Relaxed structures from a DFT study of interstitial H in amorphous InGaZnO4 of low density (5.53 g/cm³)

They can include metastable forms and reference structures, such as a clean host or a free molecule. Learned potentials proposed many of the starting structures, and made any amorphous part.

A periodic cell (Ga24HIn24O96Zn24, charge +1), relaxed in r2SCAN:
169
Lattice="13.1425 0 0 0 13.1425 0 0 0 13.1425" pbc="T T T"
O 3.698 0.058 0.087
Zn 5.348 4.351 0.072
Zn 10.304 6.517 0.119
Zn 7.548 2.058 0.257
O 5.359 10.74 0.337
O 11.304 1.221 0.36
O 11.922 7.505 0.418
O 11.203 4.614 0.611
O 3.566 5.099 0.576
Ga 6.593 12.085 0.885
Ga 2.335 8.326 1.032
O 4.154 7.86 1.11
Ga 8.438 9.635 1.099
In 11.698 9.824 1.109
O 7.05 8.347 1.183
O 2.583 10.141 1.205
Zn 2.322 3.63 1.277
In 12.966 5.763 1.3
O 0.883 13.043 1.276
O 6.178 5.412 1.449
Ga 5.398 9.222 1.442
Ga 12.275 0.385 1.653
O 7.963 11.254 1.653
In 9.465 4.074 1.797
O 9.064 6.157 1.754
Zn 3.92 0.615 1.917
Ga 4.476 6.148 1.913
O 9.97 9.143 1.986
O 11.586 11.835 2.027
O 8.164 2.354 2.098
Ga 7.24 6.742 2.182
O 5.882 0.047 2.258
O 3.581 2.445 2.252
O 1.413 7.265 2.267
In 1.529 11.391 2.398
O 0.936 4.332 2.544
O 13.073 9.712 2.715
O 12.214 1.623 3.039
O 12.002 6.729 3.096
O 5.587 9.871 3.149
In 10.009 7.514 3.197
O 3.603 5.168 3.346
O 3.341 12.421 3.332
O 5.403 7.008 3.365
In 6.951 1.542 3.526
Ga 0.226 8.024 3.458
Ga 3.963 3.357 3.748
O 10.308 3.954 3.689
O 7.964 7.451 3.767
In 5.327 11.761 3.863
In 10.436 1.893 4.128
Ga 1.629 5.168 4.095
In 11.909 11.388 4.096
O 0.72 12.015 4.167
In 0.167 2.765 4.348
O 5.626 3.002 4.39
Zn 11.448 5.324 4.545
Zn 6.232 8.572 4.464
O 10.589 9.788 4.57
Ga 4.109 6.561 4.711
O 2.361 3.444 4.798
H 9.723 10.166 4.798
O 10.827 13.013 4.865
O 6.168 0.225 4.954
O 8.588 1.536 5.004
O 2.249 6.627 5.006
O 0.031 4.719 5.07
In 2.338 12.934 5.14
O 10.319 6.836 5.254
O 0.106 8.322 5.263
Zn 8.352 6.61 5.53
O 4.494 8.195 5.567
O 0.954 1.301 5.816
O 11.632 2.381 5.843
O 5.322 10.876 5.783
Zn 9.135 12.871 5.856
O 3.65 1.348 5.956
Zn 6.065 4.198 5.963
O 8.041 11.363 5.962
O 4.85 5.59 6.111
In 11.374 8.499 6.076
Ga 5.453 1.331 6.247
O 7.25 8.095 6.247
O 7.949 4.884 6.288
Ga 2.312 2.506 6.43
Zn 8.406 2.864 6.386
Zn 1.439 7.494 6.523
In 12.105 0.405 6.649
In 3.732 9.83 6.584
O 2.622 11.57 6.585
O 12.336 11.408 6.659
Ga 6.485 11.756 6.892
O 6.524 2.608 6.988
Zn 8.052 9.663 7.015
In 5.601 7.202 7.234
O 9.902 9.382 7.399
Zn 0.945 10.898 7.36
O 1.942 9.151 7.523
O 5.609 0.056 7.637
Zn 11.614 3.273 7.555
O 10.086 13.025 7.62
O 9.552 3.174 7.944
O 2.205 3.3 7.99
O 11.934 8.01 8.008
Zn 10.832 11.18 8.013
O 1.439 6.689 8.339
O 4.666 8.767 8.264
In 8.216 4.983 8.394
O 6.995 10.692 8.364
O 12.187 1.458 8.519
O 12.424 4.647 8.525
Zn 1.238 4.808 8.718
O 6.552 6.201 8.752
O 9.828 6.283 8.804
Ga 10.233 8.106 8.752
In 9.659 1.374 9.047
O 1.157 11.841 9.04
Ga 0.108 7.623 9.177
Ga 5.921 0.858 9.26
O 5.018 2.506 9.534
In 2.806 8.679 9.496
O 7.682 0.776 9.682
Zn 3.072 2.727 9.652
Ga 11.302 5.448 9.706
In 5.766 9.86 9.74
O 11.394 10.726 9.757
In 2.96 12.3 9.929
Ga 0.092 1.239 10.008
O 7.662 4.002 10.2
O 9.452 8.841 10.183
O 0.819 8.966 10.227
O 1.984 1.18 10.268
O 3.864 10.384 10.281
Zn 5.573 6.688 10.384
O 4.856 13.052 10.44
O 2.195 4.334 10.51
O 12.233 6.829 10.502
O 3.7 7.143 10.48
Ga 5.934 3.576 10.681
In 0.146 11 10.694
O 10.412 4.381 10.86
O 6.558 8.345 10.901
O 12.756 2.761 11.039
O 9.995 1.405 11.066
Ga 10.307 10.229 11.233
Zn 8.342 0.009 11.328
O 12.864 13.08 11.311
O 5.224 5.086 11.395
Ga 8.269 8.11 11.436
Ga 8.727 4.677 11.523
Ga 1.022 3.628 11.778
O 1.994 11.651 11.767
O 9.648 11.853 11.771
In 2.774 6.004 11.914
O 8.781 6.44 12.016
Zn 13.026 7.971 11.992
Zn 11.05 13.111 12.011
Zn 5.108 0.82 12.159
O 12.008 9.987 12.218
In 11.023 2.922 12.287
O 5.89 2.653 12.382
In 1.633 0.464 12.544
O 1.744 7.788 12.561
O 9.098 9.303 12.56
O 0.889 5.173 12.74
O 7 0.237 12.753
O 8.829 3.489 12.933
Zn 3.537 11.148 12.858
O 1.8 2.477 12.96

A periodic cell (Ga24HIn24O96Zn24, charge +1), relaxed in HSE06:
169
Lattice="13.1425 0 0 0 13.1425 0 0 0 13.1425" pbc="T T T"
Zn 5.333 4.378 0.043
O 3.69 0.075 0.109
Zn 10.306 6.477 0.105
Zn 7.534 2.07 0.265
O 11.309 1.226 0.357
O 11.913 7.475 0.415
O 5.358 10.749 0.367
O 3.556 5.127 0.55
O 11.202 4.588 0.617
Ga 6.597 12.087 0.911
Ga 2.322 8.339 1.045
O 4.14 7.887 1.13
Ga 8.439 9.631 1.098
In 11.682 9.851 1.125
O 7.047 8.354 1.195
O 2.562 10.152 1.236
Zn 2.327 3.634 1.262
In 12.964 5.758 1.286
O 0.869 13.039 1.277
O 6.158 5.43 1.433
Ga 5.399 9.23 1.463
O 7.984 11.255 1.635
Ga 12.27 0.404 1.659
O 9.054 6.129 1.742
In 9.469 4.054 1.794
Zn 3.927 0.623 1.941
Ga 4.466 6.165 1.9
O 9.97 9.136 1.99
O 11.582 11.854 2.042
O 8.139 2.374 2.102
O 3.589 2.459 2.238
Ga 7.235 6.734 2.163
O 5.886 0.045 2.28
O 1.4 7.284 2.274
In 1.512 11.404 2.411
O 0.946 4.357 2.516
O 13.061 9.72 2.7
O 12.216 1.626 3.059
O 11.988 6.727 3.077
In 9.998 7.483 3.162
O 5.611 9.9 3.157
O 3.603 5.178 3.328
O 5.391 7.017 3.356
Ga 0.198 8.033 3.442
O 3.335 12.429 3.352
In 6.955 1.553 3.537
Ga 3.971 3.375 3.725
O 10.306 3.939 3.679
O 7.967 7.42 3.745
In 5.316 11.773 3.883
Ga 1.631 5.162 4.075
In 11.904 11.421 4.096
In 10.452 1.901 4.164
O 0.715 12.008 4.176
In 0.174 2.749 4.371
O 5.633 3.023 4.354
Zn 6.228 8.565 4.448
Zn 11.452 5.319 4.516
O 10.616 9.825 4.59
Ga 4.103 6.569 4.701
O 2.371 3.438 4.778
H 9.744 10.188 4.795
O 6.169 0.238 4.949
O 10.835 13.024 4.888
O 8.598 1.545 5.004
O 0.033 4.702 5.035
O 2.25 6.607 5.004
O 10.317 6.842 5.223
O 0.082 8.303 5.248
In 2.331 12.93 5.151
Zn 8.356 6.604 5.515
O 4.49 8.204 5.554
O 0.972 1.307 5.81
O 5.304 10.898 5.797
O 11.649 2.376 5.862
Zn 6.068 4.199 5.935
Zn 9.14 12.876 5.875
O 3.656 1.335 5.963
O 8.037 11.375 5.98
O 4.866 5.604 6.087
In 11.36 8.483 6.062
O 7.254 8.094 6.227
Ga 5.454 1.313 6.259
O 7.952 4.886 6.301
Ga 2.333 2.511 6.415
Zn 8.393 2.865 6.398
Zn 1.43 7.491 6.509
In 3.735 9.82 6.583
O 2.621 11.549 6.559
In 12.105 0.41 6.672
O 12.354 11.446 6.699
Ga 6.482 11.738 6.91
O 6.508 2.611 6.965
Zn 8.065 9.661 7.005
In 5.614 7.198 7.206
O 9.909 9.371 7.401
Zn 0.965 10.905 7.38
O 1.953 9.142 7.513
O 5.634 0.053 7.648
Zn 11.607 3.241 7.604
O 10.086 13.037 7.648
O 9.54 3.151 7.961
O 2.231 3.315 7.967
O 11.933 8.004 7.99
Zn 10.857 11.183 8.034
O 4.665 8.729 8.245
O 1.426 6.694 8.334
In 8.213 4.998 8.394
O 6.981 10.661 8.363
O 12.232 1.449 8.52
O 12.422 4.642 8.539
Zn 1.242 4.809 8.706
O 6.55 6.206 8.729
O 9.829 6.28 8.8
Ga 10.246 8.102 8.754
In 9.608 1.364 9.062
O 1.18 11.828 9.069
Ga 0.104 7.636 9.168
Ga 5.909 0.841 9.279
O 5.027 2.494 9.541
In 2.803 8.668 9.475
Zn 3.072 2.732 9.638
O 7.665 0.756 9.71
Ga 11.303 5.454 9.707
In 5.755 9.818 9.716
O 11.417 10.705 9.775
Ga 0.107 1.229 10.019
In 2.963 12.29 9.961
O 7.674 4.008 10.189
O 9.475 8.828 10.192
O 0.828 8.966 10.219
O 3.863 10.378 10.198
O 1.992 1.179 10.274
Zn 5.556 6.683 10.363
O 2.189 4.335 10.509
O 12.219 6.851 10.483
O 3.681 7.15 10.493
O 4.842 13.053 10.457
Ga 5.951 3.564 10.674
In 0.16 10.992 10.706
O 10.428 4.396 10.879
O 6.567 8.337 10.882
O 9.996 1.405 11.059
O 12.757 2.743 11.053
Ga 10.319 10.219 11.242
O 12.879 13.067 11.316
O 5.247 5.077 11.366
Ga 8.274 8.106 11.429
Zn 8.335 13.128 11.356
Ga 8.734 4.67 11.52
Ga 1.023 3.622 11.771
O 2.01 11.654 11.786
O 9.666 11.848 11.755
In 2.734 6.023 11.911
O 8.777 6.433 12.004
Zn 13.009 7.967 11.998
Zn 11.058 13.119 12.002
Zn 5.107 0.821 12.173
O 12.009 9.987 12.245
In 11.023 2.917 12.282
O 5.89 2.66 12.378
In 1.633 0.464 12.555
O 1.726 7.793 12.581
O 9.085 9.304 12.556
O 0.872 5.173 12.719
O 6.995 0.236 12.774
O 8.835 3.485 12.928
Zn 3.529 11.177 12.93
O 1.788 2.473 12.956

A periodic cell (Ga24HIn24O96Zn24, net moment 1 μB), relaxed in r2SCAN:
169
Lattice="13.1425 0 0 0 13.1425 0 0 0 13.1425" pbc="T T T"
O 3.701 0.089 0.099
Zn 5.291 4.354 0.098
Zn 9.942 7.171 0.202
O 5.407 10.755 0.219
Zn 7.518 2.104 0.272
O 11.274 1.049 0.397
O 11.815 7.435 0.381
O 3.512 5.138 0.571
O 11.29 4.238 0.788
Ga 8.353 9.628 0.914
Ga 6.595 12.106 0.855
O 4.01 7.886 1.144
In 11.733 9.83 1.119
Zn 2.322 3.627 1.24
In 12.762 5.663 1.247
Ga 2.134 8.427 1.248
O 6.96 8.399 1.247
O 2.831 10.191 1.291
O 0.929 13.065 1.272
O 6.136 5.455 1.45
Ga 5.243 9.277 1.38
O 8.032 11.268 1.489
Ga 12.319 0.359 1.706
O 9.909 9.008 1.708
In 9.45 4.164 1.807
O 9.012 6.262 1.815
Zn 3.941 0.696 1.908
Ga 4.438 6.206 1.877
O 8.119 2.447 2.103
O 11.781 11.739 2.14
O 5.911 0.064 2.238
O 3.694 2.546 2.179
Ga 7.198 6.777 2.233
O 0.4 9.426 2.156
In 1.596 11.412 2.365
O 0.975 4.329 2.491
O 1.492 7.088 2.571
O 11.927 6.768 2.999
O 12.32 1.645 3.063
O 5.484 9.995 3.058
O 5.447 7.107 3.307
In 10.009 7.735 3.317
O 3.333 12.558 3.341
O 3.667 5.246 3.352
Ga 0.106 8.058 3.432
In 6.968 1.602 3.534
Ga 3.96 3.418 3.733
O 10.295 4.045 3.719
Ga 1.697 5.539 3.849
O 7.943 7.462 3.936
In 5.292 11.862 3.855
In 10.55 2.009 4.141
O 11.193 9.458 4.139
In 0.312 2.966 4.224
Zn 6.297 8.689 4.235
O 0.814 11.776 4.207
In 11.922 11.396 4.268
O 5.613 3.032 4.403
Zn 11.502 5.401 4.506
O 2.4 3.421 4.772
Ga 4.311 6.6 4.772
O 6.167 0.304 4.943
O 0.165 4.953 4.918
O 10.904 13.104 4.875
O 8.666 1.579 4.955
H 7.399 9.566 5.14
O 2.518 6.613 5.162
O 0.257 8.244 5.242
In 2.334 12.912 5.183
O 10.408 6.881 5.272
Zn 8.531 6.536 5.643
O 4.927 8.241 5.605
O 0.968 1.3 5.78
O 11.742 2.525 5.833
O 5.265 10.996 5.759
Zn 9.207 12.965 5.843
Zn 6.159 4.152 5.955
In 11.518 8.6 6.02
O 8.009 11.56 5.965
O 3.644 1.326 6.06
O 5.146 5.672 6.108
Ga 5.446 1.35 6.279
O 8.036 4.819 6.326
Ga 2.313 2.533 6.413
Zn 8.474 2.829 6.391
Zn 1.491 7.423 6.53
In 12.189 0.505 6.634
In 3.825 9.776 6.588
O 12.394 11.454 6.597
O 2.707 11.562 6.633
Zn 8.151 9.745 6.679
Ga 6.446 11.787 6.913
O 6.582 2.58 7.008
O 8.044 7.814 7.133
O 10.003 9.605 7.187
In 5.932 7.211 7.302
Zn 1.008 10.916 7.337
O 1.992 9.148 7.431
Zn 11.615 3.315 7.591
O 10.148 13.071 7.598
O 5.599 0.076 7.673
O 11.687 7.864 7.947
O 9.575 3.115 7.979
O 2.179 3.358 7.969
Zn 10.874 11.22 7.971
O 4.667 8.58 8.243
O 6.952 10.564 8.21
O 1.343 6.773 8.391
Ga 9.794 8.023 8.352
O 12.211 1.482 8.527
In 8.177 4.86 8.454
O 12.389 4.686 8.582
Zn 1.197 4.859 8.751
O 6.442 5.97 8.851
O 9.711 6.204 8.901
O 1.09 11.902 9.009
In 9.676 1.338 9.084
Ga 13.04 7.678 9.133
Ga 5.926 0.862 9.299
In 2.718 8.576 9.392
O 5.016 2.505 9.569
Zn 3.057 2.78 9.633
In 5.702 9.84 9.628
O 7.696 0.703 9.68
O 11.403 10.787 9.729
Ga 11.242 5.481 9.763
O 9.368 8.85 9.944
In 2.942 12.317 9.85
Ga 0.098 1.203 10.013
O 3.772 10.386 9.966
O 1.995 1.186 10.245
O 0.753 8.977 10.152
O 7.707 3.891 10.277
Zn 5.437 6.663 10.396
O 2.157 4.371 10.509
O 12.218 6.83 10.535
O 4.848 13.028 10.452
O 3.597 7.207 10.613
Ga 5.943 3.592 10.709
In 0.152 10.986 10.68
O 6.471 8.331 10.793
O 10.454 4.35 10.939
O 10.003 1.317 11.104
O 12.745 2.685 11.086
Ga 10.287 10.153 11.1
Ga 8.212 8.044 11.153
O 12.874 13.043 11.327
O 5.22 5.078 11.428
Zn 8.345 13.107 11.353
Ga 8.769 4.686 11.563
O 2.041 11.648 11.733
Ga 0.994 3.631 11.757
O 9.608 11.738 11.752
In 2.619 6.111 12.026
O 8.666 6.46 11.977
Zn 12.929 7.964 12.004
Zn 11.042 12.983 12.023
Zn 5.099 0.84 12.147
O 11.953 9.952 12.187
O 5.853 2.661 12.412
In 11.012 2.819 12.354
O 9.07 9.109 12.415
In 1.646 0.47 12.518
O 7.003 0.275 12.743
O 0.797 5.174 12.723
O 1.57 7.844 12.771
O 1.827 2.486 12.917
Zn 3.559 11.209 12.865
O 8.823 3.504 12.968

A periodic cell (Ga24HIn24O96Zn24, net moment 1 μB), relaxed in HSE06:
169
Lattice="13.1425 0 0 0 13.1425 0 0 0 13.1425" pbc="T T T"
Zn 5.361 4.391 0.034
O 3.699 0.06 0.083
Zn 7.516 2.109 0.277
Zn 10.023 7.058 0.275
O 11.886 7.327 0.325
O 5.398 10.744 0.349
O 11.308 1.094 0.365
O 3.57 5.116 0.539
O 11.279 4.222 0.793
Ga 6.613 12.088 0.919
Ga 8.362 9.632 0.985
In 11.689 9.936 1.122
Zn 2.358 3.616 1.215
In 12.784 5.611 1.209
O 4.113 7.842 1.195
Ga 2.271 8.308 1.204
O 6.998 8.358 1.198
O 2.749 10.111 1.31
O 0.858 12.972 1.259
O 6.193 5.429 1.435
Ga 5.336 9.23 1.463
O 9.955 8.931 1.632
O 8.016 11.245 1.632
Ga 12.274 0.358 1.706
In 9.439 4.117 1.81
O 9.047 6.193 1.802
Zn 3.915 0.634 1.903
Ga 4.502 6.132 1.908
O 8.089 2.408 2.115
O 3.649 2.476 2.197
Ga 7.248 6.76 2.21
O 11.615 11.794 2.151
O 5.879 0.025 2.296
O 0.205 9.512 2.288
O 0.958 4.311 2.435
In 1.508 11.326 2.368
O 1.507 7.109 2.508
O 11.916 6.778 3.006
O 12.27 1.62 3.072
O 5.603 9.904 3.152
O 3.625 5.156 3.321
In 10.021 7.764 3.323
O 3.288 12.464 3.319
O 5.459 6.955 3.385
Ga 0.142 8.018 3.398
In 6.96 1.526 3.547
Ga 3.92 3.339 3.744
O 10.229 3.99 3.728
Ga 1.62 5.428 3.827
O 7.977 7.533 3.784
In 5.207 11.773 3.852
In 10.509 1.976 4.16
In 0.257 2.896 4.244
O 0.702 11.826 4.165
O 10.86 9.566 4.304
In 11.835 11.377 4.252
Zn 6.243 8.557 4.441
O 5.55 2.888 4.463
Zn 11.416 5.379 4.473
Ga 4.165 6.508 4.733
O 2.343 3.379 4.755
O 0.067 4.867 4.857
O 10.86 13.085 4.916
O 6.219 0.145 4.992
O 8.622 1.577 4.997
H 7.933 11.204 4.999
O 2.363 6.515 5.108
In 2.253 12.897 5.114
O 0.186 8.287 5.203
O 10.336 6.856 5.292
Zn 8.396 6.611 5.53
O 4.559 8.169 5.55
O 5.377 10.816 5.742
O 0.943 1.274 5.779
O 11.712 2.47 5.841
O 8.107 11.415 5.923
Zn 9.204 13.052 5.947
O 3.629 1.264 5.975
Zn 6.089 4.158 5.994
In 11.437 8.548 6.003
O 4.926 5.576 6.132
Ga 5.435 1.348 6.191
O 7.96 4.898 6.324
O 7.294 8.089 6.286
Ga 2.316 2.474 6.388
Zn 8.432 2.908 6.393
Zn 1.455 7.447 6.495
In 3.744 9.767 6.539
O 2.661 11.502 6.491
In 12.182 0.478 6.637
O 12.365 11.462 6.649
Ga 6.404 11.789 6.862
O 6.551 2.562 6.981
Zn 8.098 9.594 7.113
In 5.655 7.184 7.232
Zn 0.992 10.888 7.344
O 9.96 9.416 7.363
O 1.968 9.125 7.511
O 5.6 0.082 7.626
Zn 11.62 3.287 7.591
O 10.068 13.03 7.68
O 2.221 3.278 7.949
O 12.007 8.057 7.937
O 9.57 3.174 7.968
Zn 10.895 11.205 8.015
O 4.692 8.745 8.23
O 1.461 6.682 8.337
O 7.019 10.743 8.275
In 8.251 5.017 8.422
O 12.213 1.449 8.516
O 12.449 4.639 8.581
Zn 1.273 4.798 8.699
Ga 10.326 8.103 8.698
O 6.566 6.2 8.769
O 9.879 6.288 8.806
O 1.19 11.808 9.036
In 9.629 1.397 9.081
Ga 0.145 7.648 9.145
Ga 5.921 0.893 9.244
O 5.056 2.544 9.528
In 2.83 8.68 9.464
Zn 3.094 2.738 9.622
In 5.763 9.913 9.65
O 7.673 0.782 9.695
O 11.445 10.68 9.742
Ga 11.333 5.454 9.754
In 2.964 12.316 9.942
Ga 0.11 1.218 10.003
O 9.457 8.85 10.08
O 1.999 1.172 10.247
O 7.742 4.038 10.227
O 0.87 8.948 10.245
O 3.873 10.414 10.16
Zn 5.516 6.703 10.37
O 12.214 6.91 10.44
O 4.859 13.08 10.421
O 2.204 4.324 10.503
O 3.644 7.169 10.547
Ga 6.007 3.592 10.672
In 0.178 10.962 10.686
O 6.516 8.391 10.779
O 10.483 4.426 10.965
O 9.992 1.4 11.087
O 12.752 2.695 11.068
Ga 10.304 10.214 11.181
Ga 8.222 8.119 11.265
O 12.893 13.032 11.282
Zn 8.33 0.018 11.357
O 5.293 5.096 11.368
Ga 8.789 4.74 11.577
Ga 1.029 3.592 11.743
O 9.652 11.842 11.685
O 2.023 11.629 11.777
In 2.684 6.048 11.963
O 8.719 6.52 12.006
Zn 12.997 7.937 12.01
Zn 11.071 13.073 11.973
Zn 5.118 0.824 12.151
O 11.963 9.971 12.223
In 11.024 2.856 12.342
O 5.891 2.661 12.36
O 8.968 9.329 12.422
In 1.621 0.435 12.549
O 0.843 5.143 12.685
O 1.669 7.777 12.734
O 7.003 0.244 12.791
O 1.808 2.441 12.925
Zn 3.549 11.158 12.921
O 8.807 3.53 12.955

A periodic cell (Ga24HIn24O96Zn24, charge -1), relaxed in r2SCAN:
169
Lattice="13.1425 0 0 0 13.1425 0 0 0 13.1425" pbc="T T T"
O 3.673 0.065 0.129
Zn 5.272 4.342 0.097
Zn 9.948 7.158 0.143
O 5.396 10.733 0.218
Zn 7.537 2.07 0.263
O 11.277 1.045 0.39
O 11.812 7.455 0.374
O 3.5 5.132 0.569
O 11.296 4.242 0.757
Ga 8.336 9.593 0.907
Ga 6.577 12.081 0.878
O 3.986 7.879 1.136
In 11.702 9.84 1.108
In 12.758 5.677 1.249
Ga 2.108 8.428 1.248
Zn 2.317 3.624 1.254
O 6.937 8.398 1.293
O 2.845 10.18 1.28
O 0.906 13.057 1.288
O 6.118 5.44 1.439
Ga 5.204 9.281 1.423
O 8.034 11.245 1.461
Ga 12.297 0.352 1.72
O 9.014 6.245 1.711
O 9.891 9.017 1.738
In 9.458 4.162 1.782
Zn 3.971 0.661 1.941
Ga 4.431 6.212 1.884
O 8.142 2.434 2.089
O 0.403 9.45 2.104
O 11.722 11.745 2.146
O 3.676 2.518 2.185
Ga 7.19 6.739 2.231
O 5.921 0.04 2.264
In 1.626 11.409 2.355
O 0.973 4.344 2.494
O 1.438 7.119 2.578
O 11.914 6.751 2.987
O 12.322 1.652 3.066
O 5.412 10.01 3.099
O 3.639 5.251 3.337
O 5.428 7.126 3.29
In 9.978 7.658 3.279
Ga 0.025 8.128 3.428
O 3.367 12.527 3.368
In 6.952 1.639 3.523
Ga 3.959 3.433 3.716
O 10.312 4.053 3.694
Ga 1.703 5.6 3.839
O 7.963 7.246 3.903
In 5.332 11.844 3.975
In 10.552 2.017 4.139
O 11.37 9.374 4.053
In 0.327 2.988 4.221
Zn 6.397 8.754 4.243
O 0.798 11.812 4.167
O 5.646 3.128 4.324
In 11.917 11.392 4.269
Zn 11.524 5.393 4.504
H 7.827 9.635 4.537
O 2.416 3.402 4.775
Ga 4.369 6.641 4.781
O 6.166 0.347 4.927
O 8.664 1.608 4.945
O 0.195 4.978 4.922
O 10.88 13.096 4.879
O 2.572 6.64 5.158
O 0.308 8.212 5.246
In 2.318 12.938 5.153
O 10.422 6.865 5.268
Zn 8.539 6.483 5.638
O 5.014 8.275 5.613
O 0.97 1.312 5.778
O 11.748 2.543 5.819
O 5.46 10.958 5.916
Zn 9.18 13.029 5.879
Zn 6.122 4.153 5.951
In 11.57 8.541 6.006
O 3.653 1.313 6.076
O 5.184 5.72 6.139
Zn 8.362 9.714 6.064
Ga 5.454 1.267 6.341
O 8.019 4.794 6.345
O 8.085 11.62 6.292
Ga 2.33 2.531 6.419
Zn 8.447 2.827 6.4
Zn 1.548 7.424 6.538
O 2.725 11.524 6.526
In 12.191 0.518 6.633
In 3.896 9.791 6.595
O 12.417 11.47 6.578
O 6.549 2.572 6.99
O 8.066 7.891 7.048
O 10.038 9.62 7.029
Ga 6.55 11.675 7.243
In 5.983 7.294 7.322
Zn 1.039 10.905 7.291
O 2.052 9.151 7.438
Zn 11.61 3.31 7.595
O 10.202 13.131 7.622
O 5.572 0.039 7.732
Zn 10.825 11.224 7.914
O 9.566 3.113 7.98
O 2.181 3.371 7.968
O 11.633 7.889 7.964
Ga 9.693 8.072 8.261
O 4.726 8.683 8.296
O 1.314 6.783 8.387
O 12.293 1.531 8.494
In 8.163 4.866 8.457
O 12.365 4.715 8.561
Zn 1.172 4.863 8.749
O 6.963 10.864 8.802
O 6.481 6.044 8.866
O 9.68 6.233 8.857
O 1.13 11.847 8.989
In 9.629 1.355 9.103
Ga 12.999 7.679 9.127
Ga 5.881 0.815 9.354
In 2.702 8.579 9.405
O 4.982 2.471 9.592
Zn 3.031 2.776 9.639
O 7.655 0.772 9.732
Ga 11.198 5.509 9.729
O 11.37 10.781 9.679
O 9.333 8.852 9.904
In 5.635 9.854 9.865
In 2.919 12.29 9.916
Ga 0.094 1.224 10.016
O 0.719 8.973 10.148
O 3.686 10.326 10.211
O 1.984 1.177 10.262
O 7.675 3.879 10.263
Zn 5.43 6.635 10.407
O 2.131 4.368 10.506
O 12.197 6.82 10.537
O 4.808 13 10.519
O 3.579 7.167 10.577
Ga 5.925 3.549 10.721
In 0.112 10.989 10.651
O 10.432 4.327 10.881
O 6.433 8.275 10.916
O 9.995 1.311 11.108
O 12.738 2.695 11.091
Ga 8.202 8.026 11.123
Ga 10.26 10.143 11.056
Zn 8.296 13.038 11.328
O 12.837 13.044 11.291
O 5.183 5.037 11.416
Ga 8.76 4.661 11.538
O 9.591 11.719 11.738
Ga 0.978 3.643 11.768
O 1.964 11.662 11.777
O 8.682 6.437 11.917
In 2.615 6.112 12.028
Zn 12.924 7.976 11.99
Zn 11.015 12.976 12.02
Zn 5.08 0.827 12.203
O 11.921 9.964 12.165
In 11.001 2.815 12.338
O 5.851 2.642 12.433
O 9.075 9.067 12.408
In 1.621 0.476 12.543
O 0.79 5.187 12.726
O 6.989 0.248 12.752
O 1.567 7.849 12.757
Zn 3.542 11.174 12.826
O 1.808 2.493 12.926
O 8.826 3.483 12.944
